Relaxed structures from a DFT study of O on As's site at the intrinsic stacking fault on (111) in GaAs (F-43m)

They can include metastable forms, forms that only their symmetry keeps from distorting, and reference structures, such as a clean host or a free molecule. Many lattices were held, and may come from another functional. Learned potentials proposed many of the starting structures, and made any amorphous part.

A periodic cell with the fault and a point defect at one site (95 As, 96 Ga and 1 O atoms, charge +1), relaxed in r2SCAN:
192
Lattice="12.0318 -6.9465 0 0 13.8931 0 0 0 26.2312" pbc="T T T"
As 10.023 -3.472 2.426
As 4.012 -0.002 2.429
As 8.021 0 2.432
As 2.005 3.474 2.429
As 6.019 3.474 2.427
As 10.027 3.472 2.432
As -0.001 6.946 2.431
As 4.011 6.946 2.432
As 8.021 6.946 2.432
As 12.03 6.945 2.429
As 2.005 10.415 2.426
As 6.016 10.418 2.431
Ga 8.021 -4.631 3.246
Ga 12.03 -4.631 3.239
Ga 6.017 -1.159 3.244
Ga 10.026 -1.158 3.246
Ga 4.013 2.316 3.239
Ga 8.022 2.316 3.247
Ga 2.005 5.789 3.244
Ga 6.017 5.788 3.247
Ga 10.026 5.787 3.244
Ga 0.001 9.26 3.246
Ga 4.011 9.26 3.246
Ga 2.005 12.732 3.239
As 8.019 -4.629 5.706
As 12.029 -4.629 5.699
As 6.017 -1.158 5.702
As 10.024 -1.157 5.706
As 4.015 2.317 5.699
As 8.025 2.317 5.706
As 2.006 5.789 5.702
As 6.02 5.79 5.706
As 10.027 5.788 5.702
As 0.001 9.258 5.706
As 4.012 9.258 5.706
As 2.006 12.731 5.699
Ga 10.025 -5.789 6.512
Ga 4.013 -2.318 6.511
Ga 8.02 -2.314 6.522
Ga 2.006 1.158 6.495
Ga 6.02 1.157 6.512
Ga 10.028 1.158 6.526
Ga 0 4.633 6.511
Ga 4.013 4.633 6.512
Ga 8.025 4.632 6.523
Ga 2.007 8.101 6.523
Ga 6.017 8.104 6.526
Ga 0 11.575 6.511
As 10.02 -5.784 8.972
As 8.016 -2.311 8.983
As 12.025 -2.311 8.971
As 2.007 1.158 8.963
As 6.026 1.163 8.972
As 10.028 1.158 8.987
As 4.02 4.636 8.972
As 8.03 4.635 8.983
As 2.007 8.096 8.983
As 6.018 8.104 8.987
As 0.002 11.568 8.971
As 4.012 11.568 8.971
Ga 6.015 -3.474 9.811
Ga 10.023 -3.47 9.791
Ga 4.022 -0.005 9.76
Ga 8.023 0.003 9.811
Ga 2.007 3.485 9.76
Ga 6.024 3.477 9.791
Ga 10.031 3.473 9.811
Ga 0 6.945 9.811
Ga 4.015 6.945 9.811
Ga 8.024 6.95 9.811
Ga 12.024 6.941 9.76
Ga 2.007 10.414 9.791
As 10.008 -3.461 12.26
As 4.061 -0.028 12.26
As 8.014 0.011 12.285
As 12.028 -0.011 12.285
As 2.006 3.531 12.26
As 6.037 3.485 12.261
As 10.041 3.476 12.285
As 4.017 6.935 12.286
As 11.984 6.918 12.26
As 8.031 6.957 12.285
As 2.006 10.397 12.26
As 6.004 10.422 12.285
Ga 2.006 1.158 12.625
Ga 10.017 -5.751 13.121
Ga 8.004 -2.305 13.107
Ga 11.995 -2.325 13.12
Ga 6.027 1.195 13.121
Ga 10.027 1.158 13.115
Ga 4.049 4.622 13.121
Ga 8.039 4.641 13.107
Ga 2.006 8.084 13.107
Ga 6.017 8.105 13.115
Ga 3.984 11.55 13.12
Ga 0.028 11.55 13.12
As 10.159 -5.777 15.579
As 8.007 -2.306 15.57
As 3.936 -2.207 15.579
As 5.884 1.17 15.579
As 10.027 1.159 15.579
As 0.056 4.512 15.579
As 3.955 4.512 15.579
As 8.037 4.641 15.57
As 2.006 8.087 15.57
As 6.017 8.105 15.579
As 0.076 11.686 15.579
O 2.005 1.158 16.043
Ga 10.018 -3.467 16.393
Ga 5.971 -3.425 16.391
Ga 7.958 0.017 16.391
Ga 0.282 0.163 16.41
Ga 3.73 0.163 16.41
Ga 2.006 3.149 16.41
Ga 6.026 3.479 16.394
Ga 10.073 3.522 16.391
Ga 0.019 6.885 16.391
Ga 3.993 6.884 16.391
Ga 8.086 6.963 16.391
Ga 2.006 10.41 16.393
As 10.028 -3.473 18.846
As 0.037 0.022 18.849
As 3.973 0.022 18.849
As 8.012 0.009 18.838
As 12.029 -0.011 18.838
As 2.005 3.431 18.849
As 6.014 3.473 18.846
As 10.037 3.477 18.838
As 4.013 6.936 18.838
As 8.029 6.955 18.838
As 2.005 10.422 18.846
As 6.004 10.424 18.838
Ga 6.004 -1.15 19.635
Ga 2.005 5.776 19.635
Ga 10.038 5.796 19.635
Ga 8.02 -4.622 19.66
Ga 12.027 -4.628 19.7
Ga 10.019 -1.159 19.66
Ga 4.015 2.319 19.7
Ga 8.022 2.324 19.66
Ga 6.023 5.787 19.66
Ga 0.006 9.258 19.66
Ga 4.005 9.258 19.66
Ga 2.005 12.731 19.7
As 8.016 -4.628 22.113
As 12.027 -4.629 22.14
As 6.003 -1.151 22.097
As 10.021 -1.155 22.113
As 4.013 2.318 22.141
As 8.025 2.319 22.113
As 2.005 5.775 22.097
As 6.02 5.791 22.113
As 10.037 5.796 22.097
As 0 9.257 22.113
As 4.009 9.257 22.113
As 2.004 12.731 22.141
Ga 8.012 -2.31 22.923
Ga 12.028 -2.309 22.937
Ga 2.005 1.158 22.947
Ga 6.022 1.158 22.937
Ga 10.026 1.158 22.934
Ga 4.013 4.638 22.937
Ga 8.03 4.636 22.924
Ga 12.027 4.625 22.937
Ga 2.005 8.094 22.923
Ga 6.015 8.105 22.934
Ga 10.019 8.104 22.937
Ga 4.014 11.572 22.937
As 8.015 -2.313 25.381
As 12.03 -2.313 25.39
As 2.004 1.157 25.397
As 6.018 1.156 25.39
As 10.026 1.157 25.389
As 4.011 4.634 25.39
As 8.025 4.633 25.381
As 12.028 4.628 25.39
As 2.005 8.098 25.381
As 6.015 8.104 25.389
As 10.022 8.103 25.39
As 4.012 11.575 25.39
Ga 6.017 -3.475 26.206
Ga 10.022 -3.471 26.199
Ga 4.012 -0.002 26.205
Ga 8.022 -0.001 26.207
Ga 2.005 3.476 26.205
Ga 6.019 3.475 26.199
Ga 10.025 3.471 26.207
Ga -0.001 6.948 26.206
Ga 4.011 6.948 26.207
Ga 8.019 6.946 26.207
Ga 12.029 6.945 26.205
Ga 2.005 10.415 26.199

A periodic cell with the fault and a point defect at one site (95 As, 96 Ga and 1 O atoms, charge +1), relaxed in r2SCAN:
192
Lattice="12.0318 -6.9465 0 0 13.8931 0 0 0 26.2312" pbc="T T T"
As 12.031 -6.945 2.433
As 6.019 -3.473 2.439
As 10.024 -3.469 2.428
As 4.008 0.001 2.437
As 8.021 -0.001 2.439
As 2.002 3.475 2.437
As 6.012 3.474 2.436
As 10.025 3.475 2.44
As 8.021 6.947 2.44
As 0 6.952 2.44
As 4.008 6.951 2.439
As 2.005 10.419 2.428
Ga 8.027 -4.631 3.26
Ga 12.028 -4.628 3.251
Ga 6.015 -1.156 3.256
Ga 10.03 -1.157 3.257
Ga 4.008 2.317 3.255
Ga 8.018 2.316 3.255
Ga 2.004 5.792 3.256
Ga 6.013 5.79 3.256
Ga 10.029 5.792 3.256
Ga 0.001 9.271 3.26
Ga 4.011 9.268 3.257
Ga 2.004 12.734 3.251
As 8.039 -4.63 5.723
As 2.011 -1.152 5.714
As 6.022 -1.154 5.714
As 10.039 -1.154 5.718
As 0.005 2.322 5.714
As 4.015 2.322 5.716
As 8.023 2.318 5.715
As 2.009 5.797 5.715
As 6.017 5.793 5.716
As 10.034 5.796 5.715
As 0.007 9.281 5.723
As 4.018 9.275 5.718
Ga 4.018 -2.301 6.542
Ga 8.031 -2.31 6.527
Ga 2.01 1.163 6.524
Ga 6.017 1.159 6.535
Ga 10.036 1.166 6.526
Ga 0.014 4.634 6.542
Ga 4.01 4.636 6.535
Ga 8.028 4.637 6.522
Ga 2.012 8.115 6.528
Ga 6.026 8.113 6.525
Ga 10.047 -5.79 6.551
Ga 0.007 11.6 6.551
As 10.063 -5.791 9.022
As 4.019 -2.29 9.007
As 8.034 -2.306 8.984
As 2.02 1.17 8.992
As 6.021 1.163 8.998
As 10.044 1.169 8.983
As 0.023 4.63 9.008
As 4.015 4.637 8.998
As 8.038 4.643 8.978
As 2.017 8.115 8.984
As 6.032 8.118 8.983
As 0.014 11.615 9.023
Ga 6.026 -3.459 9.805
Ga 10.036 -3.466 9.808
Ga 4.007 0.03 9.845
Ga 8.038 0.011 9.798
Ga 2.026 3.46 9.846
Ga 6.035 3.487 9.791
Ga 10.041 3.486 9.804
Ga 0.015 6.953 9.806
Ga 4.026 6.96 9.798
Ga 8.037 6.957 9.803
Ga 2.014 10.429 9.808
Ga 0.055 0.035 9.902
As 6.028 -3.454 12.277
As 10.035 -3.468 12.278
As 4.031 0.028 12.345
As 8.055 0.012 12.266
As 2.037 3.481 12.346
As 6.039 3.49 12.255
As 10.041 3.491 12.275
As 0.021 6.951 12.277
As 4.035 6.973 12.266
As 8.041 6.955 12.275
As 2.012 10.428 12.278
As 0.121 0.073 12.431
Ga 10.052 -5.789 13.081
Ga 4.014 -2.312 13.101
Ga 8.033 -2.3 13.096
Ga 6.065 1.182 13.085
Ga 10.052 1.169 13.095
Ga 0.002 4.636 13.102
Ga 8.033 4.641 13.093
Ga 4.053 4.665 13.086
Ga 2.022 8.111 13.096
Ga 6.036 8.125 13.094
Ga 0.01 11.604 13.081
Ga 2.158 1.248 13.401
O 2.443 1.413 15.391
As 6.013 1.197 15.544
As 4.041 4.612 15.545
As 9.974 -5.752 15.555
As 8.017 -2.314 15.563
As 3.942 -2.192 15.556
As 10.035 1.105 15.562
As 0.072 4.512 15.557
As 8.038 4.643 15.564
As 2.002 8.103 15.563
As 5.973 8.141 15.562
As 0.004 11.516 15.555
Ga 3.854 0.235 16.218
Ga 2.129 3.224 16.221
Ga 5.97 -3.407 16.386
Ga 10.033 -3.445 16.414
Ga 7.996 -0.007 16.392
Ga 10.004 3.421 16.405
Ga 6.045 3.492 16.391
Ga 0.032 6.877 16.387
Ga 3.99 6.932 16.393
Ga 7.963 6.956 16.405
Ga 2.032 10.414 16.414
Ga 11.638 6.721 16.538
As 3.933 0.047 18.72
As 2.006 3.385 18.722
As 7.996 -0.002 18.838
As 12.017 -0.027 18.832
As 6.001 3.466 18.844
As 3.995 6.928 18.838
As 5.984 10.423 18.832
As 10.003 -3.472 18.853
As 10.01 3.45 18.851
As 7.991 6.947 18.851
As 12.012 6.936 18.893
As 1.993 10.402 18.853
Ga 5.955 -1.137 19.592
Ga 1.991 5.728 19.593
Ga 2.016 12.717 19.65
Ga 12.02 -4.611 19.65
Ga 10.002 -1.158 19.669
Ga 3.992 2.306 19.666
Ga 7.996 2.307 19.674
Ga 12.02 2.291 19.665
Ga 5.994 5.774 19.674
Ga 9.972 5.759 19.684
Ga 3.997 9.243 19.669
Ga 7.993 9.267 19.665
As 12.026 -4.636 22.104
As 10.01 -1.16 22.118
As 5.977 -1.149 22.066
As 3.999 2.31 22.114
As 8.007 2.308 22.124
As 12.021 2.3 22.115
As 1.992 5.753 22.067
As 6.001 5.783 22.124
As 10.011 5.781 22.129
As 3.999 9.251 22.118
As 8.001 9.263 22.115
As 1.996 12.734 22.104
Ga 7.988 -2.306 22.913
Ga 12.02 -2.321 22.93
Ga 6 1.149 22.935
Ga 1.997 1.154 22.935
Ga 10.014 1.153 22.944
Ga 3.994 4.624 22.935
Ga 8.002 4.622 22.946
Ga 12.027 4.62 22.928
Ga 1.996 8.074 22.913
Ga 6.004 8.098 22.944
Ga 10.013 8.108 22.928
Ga 3.999 11.572 22.93
As 8.004 -2.311 25.374
As 12.025 -2.317 25.386
As 1.997 1.155 25.389
As 6.006 1.153 25.39
As 10.019 1.155 25.397
As 3.999 4.629 25.39
As 8.013 4.628 25.398
As 12.026 4.627 25.385
As 1.998 8.09 25.374
As 6.009 8.102 25.397
As 10.019 8.104 25.385
As 4.005 11.575 25.386
Ga 10.014 -3.47 26.198
Ga 4.002 -0.004 26.211
Ga 8.013 -0.002 26.212
Ga 12.027 -0.002 26.212
Ga 1.996 3.471 26.211
Ga 6.006 3.469 26.209
Ga 10.022 3.471 26.213
Ga 4.003 6.944 26.212
Ga 8.016 6.946 26.213
Ga 12.025 6.944 26.207
Ga 2 10.411 26.198
Ga 6.01 10.419 26.212

A periodic cell with the fault and a point defect at one site (95 As, 96 Ga and 1 O atoms, charge +1), relaxed in r2SCAN:
192
Lattice="12.0318 -6.9465 0 0 13.8931 0 0 0 26.2312" pbc="T T T"
As 12.03 -6.946 2.44
As 6.014 -3.471 2.443
As 10.026 -3.473 2.439
As 4.008 0.001 2.437
As 8.018 0.001 2.443
As 2.005 3.475 2.44
As 6.015 3.477 2.432
As 10.02 3.474 2.443
As -0.001 6.95 2.442
As 8.018 6.946 2.442
As 4.007 6.952 2.443
As 2.002 10.419 2.431
Ga 8.021 -4.631 3.259
Ga 6.011 -1.155 3.259
Ga 10.026 -1.157 3.259
Ga -0.001 2.316 3.258
Ga 4.011 2.318 3.255
Ga 8.012 2.316 3.264
Ga 12.028 2.321 3.261
Ga 2.003 5.791 3.259
Ga 6.009 5.789 3.261
Ga 10.024 5.79 3.259
Ga 4.006 9.27 3.264
Ga 2.003 12.734 3.255
As 8.016 -4.629 5.719
As 12.024 -4.626 5.719
As 1.997 -1.153 5.718
As 6.005 -1.151 5.719
As 10.022 -1.154 5.719
As 4.003 2.321 5.718
As 8.001 2.316 5.726
As 12.022 2.328 5.722
As 1.998 5.795 5.718
As 6.001 5.791 5.722
As 10.017 5.792 5.718
As 4 9.28 5.726
Ga 8.012 -2.31 6.526
Ga 12.03 -2.311 6.539
Ga 1.998 1.163 6.527
Ga 10.015 1.165 6.529
Ga 3.994 4.633 6.546
Ga 8.009 4.635 6.531
Ga 12.022 4.645 6.546
Ga 1.996 8.113 6.531
Ga 6.004 8.111 6.529
Ga 10.022 8.105 6.539
Ga 4.001 -2.294 6.555
Ga 5.993 1.156 6.555
As 10.02 -5.785 9.002
As 3.994 -2.28 9.026
As 8.003 -2.305 8.981
As 12.025 -2.311 9.002
As 1.988 1.168 8.995
As 5.977 1.154 9.026
As 10.009 1.169 8.986
As 3.985 4.628 9.011
As 8.007 4.638 8.988
As 12.022 4.655 9.011
As 1.992 8.113 8.987
As 5.997 8.114 8.986
Ga 6 -3.462 9.807
Ga 10.006 -3.461 9.795
Ga 0.003 0.028 9.85
Ga 8.004 0.009 9.807
Ga 12.015 0.011 9.801
Ga 1.983 3.458 9.849
Ga 6.005 3.479 9.811
Ga 10.016 3.486 9.809
Ga 3.994 6.95 9.809
Ga 8.004 6.956 9.801
Ga 1.995 10.427 9.811
Ga 3.954 0.033 9.904
As 12.011 -6.921 12.35
As 6 -3.458 12.278
As 10.002 -3.459 12.258
As 8 0.006 12.278
As 12.007 0.024 12.269
As 1.973 3.478 12.349
As 6.006 3.477 12.281
As 10.014 3.491 12.28
As 3.989 6.948 12.28
As 7.988 6.956 12.269
As 1.998 10.426 12.281
As 3.889 0.07 12.433
Ga 3.999 -2.292 13.085
Ga 8.007 -2.308 13.097
Ga 11.987 -2.284 13.089
Ga 5.989 1.155 13.085
Ga 10.005 1.176 13.097
Ga 4.006 4.634 13.105
Ga 8.008 4.644 13.099
Ga 12.027 4.633 13.105
Ga 1.987 8.109 13.099
Ga 5.989 8.113 13.097
Ga 9.976 8.126 13.089
Ga 1.853 1.245 13.406
O 1.575 1.406 15.398
As 10.031 -5.753 15.548
As 12.003 -2.337 15.548
As 8.005 -2.306 15.567
As 6.068 1.193 15.559
As 10.069 1.193 15.565
As 3.939 4.51 15.56
As 8.026 4.63 15.566
As 6.008 8.049 15.565
As 2.009 8.101 15.566
As 4.007 11.514 15.559
As 0.069 11.7 15.56
Ga 0.159 0.232 16.224
Ga 1.883 3.22 16.224
Ga 9.998 -3.457 16.395
Ga 8.08 0.008 16.408
Ga 6.01 3.5 16.418
Ga 10.073 3.537 16.39
Ga 0.021 6.93 16.395
Ga 3.978 6.875 16.389
Ga 8.047 6.937 16.396
Ga 1.979 10.413 16.417
Ga 6.04 10.365 16.408
Ga 4.402 -0.226 16.54
As 0.077 0.046 18.725
As 2.004 3.384 18.725
As 10.041 -3.482 18.847
As 10.058 3.475 18.835
As 0.015 6.927 18.841
As 4.024 6.918 18.835
As 8.046 6.943 18.841
As 4.03 -0.011 18.897
As 8.05 -0.001 18.854
As 6.038 3.473 18.857
As 2.017 10.401 18.857
As 6.032 10.395 18.855
Ga 2.019 5.728 19.596
Ga 10.086 5.808 19.596
Ga 8.047 -4.641 19.677
Ga 6.07 -1.189 19.687
Ga 10.048 -1.174 19.677
Ga 0.019 2.305 19.669
Ga 4.022 2.335 19.654
Ga 8.049 2.319 19.668
Ga 6.04 5.788 19.672
Ga 0.013 9.242 19.672
Ga 4.022 9.236 19.668
Ga 1.994 12.716 19.654
As 8.033 -4.639 22.127
As 2.012 -1.159 22.108
As 6.029 -1.166 22.132
As 10.039 -1.164 22.127
As 0.01 2.31 22.118
As 4.015 2.31 22.108
As 8.039 2.316 22.118
As 2.016 5.752 22.07
As 6.031 5.786 22.121
As 10.064 5.797 22.07
As 4.019 9.247 22.118
As 0.01 9.251 22.121
Ga 10.04 -5.798 22.938
Ga 8.039 -2.325 22.95
Ga 2.012 1.154 22.939
Ga 6.027 1.161 22.932
Ga 10.037 1.151 22.947
Ga 0.015 4.624 22.938
Ga 4.021 4.626 22.934
Ga 8.052 4.64 22.916
Ga 2.013 8.073 22.916
Ga 6.027 8.099 22.947
Ga 0.01 11.572 22.934
Ga 4.014 11.567 22.932
As 8.025 -2.318 25.402
As 2.01 1.155 25.393
As 6.02 1.157 25.388
As 10.031 1.155 25.4
As 0.008 4.628 25.393
As 4.015 4.63 25.389
As 8.035 4.635 25.378
As 2.009 8.09 25.378
As 6.02 8.102 25.4
As 10.033 8.099 25.393
As 0.003 11.575 25.389
As 4.013 11.574 25.388
Ga 6.018 -3.475 26.217
Ga 10.034 -3.477 26.213
Ga 0.005 -0.004 26.214
Ga 4.015 -0.002 26.211
Ga 8.024 0 26.217
Ga 2.011 3.471 26.214
Ga 6.026 3.476 26.201
Ga 10.03 3.472 26.216
Ga 0.005 6.943 26.216
Ga 4.013 6.945 26.216
Ga 8.027 6.944 26.216
Ga 2.008 10.41 26.201

A periodic cell with the fault and a point defect at one site (95 As, 96 Ga and 1 O atoms, charge +1), relaxed in r2SCAN:
192
Lattice="12.0318 -6.9465 0 0 13.8931 0 0 0 26.2312" pbc="T T T"
As 6.021 -3.477 2.435
As 10.017 -3.468 2.431
As 4.018 -0.004 2.416
As 8.027 -0.002 2.435
As 2.005 3.482 2.416
As 6.025 3.479 2.431
As 10.021 3.469 2.435
As 8.015 6.944 2.435
As 12.024 6.942 2.416
As -0.001 6.953 2.435
As 4.011 6.953 2.435
As 2.005 10.41 2.431
Ga 12.03 -4.63 3.199
Ga 6.023 -1.161 3.242
Ga 4.013 2.317 3.199
Ga 2.005 5.797 3.242
Ga 10.02 5.785 3.242
Ga 2.005 12.733 3.199
Ga 10.034 -1.155 3.26
Ga 8.019 2.308 3.26
Ga 12.026 2.321 3.26
Ga 6.008 5.792 3.26
Ga 4.017 9.268 3.26
Ga 8.023 9.255 3.26
As 11.991 -4.608 5.688
As 6.023 -1.163 5.701
As 10.033 -1.16 5.723
As 4.05 2.339 5.687
As 8.015 2.309 5.723
As 12.028 2.322 5.723
As 2.004 5.798 5.701
As 6.008 5.787 5.723
As 10.018 5.783 5.701
As 4.013 9.269 5.723
As 8.025 9.256 5.723
As 2.004 12.688 5.687
Ga 2.005 1.157 6.097
Ga 4.033 -2.31 6.546
Ga 8.026 -2.319 6.532
Ga 6.022 1.134 6.546
Ga 10.026 1.157 6.548
Ga 0.016 4.648 6.546
Ga 3.993 4.648 6.546
Ga 8.015 4.627 6.531
Ga 12.007 4.636 6.546
Ga 2.005 8.11 6.531
Ga 6.015 8.104 6.548
Ga 10.019 8.08 6.546
As 10.16 -5.781 8.994
As 8.002 -2.306 8.98
As 3.935 -2.206 8.993
As 5.88 1.166 8.993
As 10.025 1.156 9
As 0.059 4.509 8.994
As 3.951 4.509 8.993
As 8.038 4.64 8.98
As 2.004 8.082 8.98
As 6.016 8.103 9
As 0.074 11.687 8.993
O 2.005 1.154 9.453
Ga 10.014 -3.468 9.799
Ga 5.969 -3.425 9.812
Ga 7.953 0.014 9.812
Ga 0.283 0.162 9.838
Ga 3.727 0.162 9.838
Ga 2.005 3.143 9.838
Ga 6.027 3.479 9.799
Ga 10.072 3.522 9.812
Ga 0.019 6.88 9.812
Ga 3.99 6.88 9.811
Ga 8.088 6.961 9.812
Ga 2.005 10.405 9.799
As 6.003 -3.466 12.271
As 10.015 -3.468 12.264
As 0.04 0.023 12.288
As 3.968 0.023 12.288
As 8.007 0.005 12.271
As 2.005 3.424 12.287
As 6.026 3.479 12.265
As 10.037 3.481 12.271
As 0.001 6.931 12.271
As 4.008 6.931 12.271
As 8.034 6.952 12.271
As 2.004 10.407 12.264
Ga 10.035 -5.78 13.093
Ga 8.011 -2.312 13.1
Ga 12.027 -2.33 13.092
Ga 6.005 1.167 13.093
Ga 10.025 1.156 13.087
Ga 4.013 4.617 13.092
Ga 8.029 4.635 13.1
Ga 2.004 8.093 13.099
Ga 6.015 8.103 13.087
Ga 0.012 11.58 13.092
Ga 3.996 11.58 13.092
Ga 2.004 1.156 13.206
As 10.033 -5.789 15.56
As 4.009 -2.31 15.56
As 8.022 -2.315 15.563
As 2.006 1.158 15.639
As 6.011 1.157 15.56
As 10.027 1.158 15.554
As 0.004 4.627 15.559
As 4.007 4.627 15.559
As 8.022 4.632 15.562
As 2.006 8.105 15.562
As 6.016 8.105 15.554
As 0.002 11.583 15.559
Ga 6.015 -3.472 16.379
Ga 10.03 -3.474 16.382
Ga 4.021 -0.005 16.408
Ga 8.021 0.002 16.379
Ga 2.006 3.485 16.408
Ga 6.015 3.473 16.382
Ga 10.029 3.474 16.379
Ga 0 6.946 16.379
Ga 4.012 6.946 16.379
Ga 8.023 6.949 16.379
Ga 12.023 6.942 16.407
Ga 2.006 10.423 16.382
As 6.016 -3.472 18.834
As 10.027 -3.472 18.836
As 8.022 0.002 18.834
As 6.017 3.475 18.836
As 10.028 3.474 18.834
As 0.001 6.947 18.834
As 4.012 6.947 18.834
As 8.023 6.948 18.834
As 2.006 10.42 18.836
As 4.017 -0.002 18.855
As 2.006 3.48 18.855
As 12.028 6.945 18.855
Ga 8.022 -4.63 19.651
Ga 12.03 -4.628 19.66
Ga 6.023 -1.16 19.661
Ga 10.027 -1.156 19.651
Ga 4.015 2.318 19.66
Ga 8.024 2.317 19.651
Ga 2.007 5.796 19.661
Ga 6.018 5.791 19.651
Ga 10.022 5.787 19.661
Ga 0.001 9.262 19.651
Ga 4.012 9.262 19.651
Ga 2.007 12.733 19.66
As 8.022 -4.629 22.109
As 2.007 -1.159 22.115
As 6.02 -1.158 22.116
As 10.027 -1.156 22.109
As -0.001 2.318 22.116
As 4.014 2.318 22.116
As 8.024 2.318 22.109
As 2.007 5.793 22.116
As 6.018 5.791 22.109
As 10.025 5.789 22.116
As 0.002 9.262 22.109
As 4.012 9.262 22.109
Ga 10.025 -5.787 22.927
Ga 4.014 -2.317 22.926
Ga 8.025 -2.315 22.929
Ga 2.007 1.159 22.923
Ga 6.021 1.159 22.927
Ga 10.028 1.159 22.925
Ga 0 4.635 22.927
Ga 4.014 4.635 22.927
Ga 8.021 4.631 22.929
Ga 2.007 8.108 22.929
Ga 6.018 8.106 22.925
Ga 0 11.576 22.926
As 10.023 -5.787 25.386
As 4.014 -2.319 25.386
As 8.022 -2.314 25.389
As 12.03 -2.31 25.386
As 2.006 1.159 25.381
As 6.021 1.159 25.386
As 10.027 1.159 25.385
As 4.014 4.636 25.386
As 8.022 4.632 25.389
As 2.006 8.105 25.389
As 6.017 8.105 25.385
As -0.001 11.574 25.386
Ga 6.019 -3.475 26.204
Ga 10.027 -3.472 26.199
Ga -0.001 0 26.186
Ga 4.014 0 26.186
Ga 8.026 0.001 26.204
Ga 2.006 3.477 26.186
Ga 6.018 3.475 26.198
Ga 10.025 3.472 26.204
Ga 8.019 6.947 26.204
Ga 0 6.951 26.204
Ga 4.013 6.951 26.204
Ga 2.007 10.42 26.198
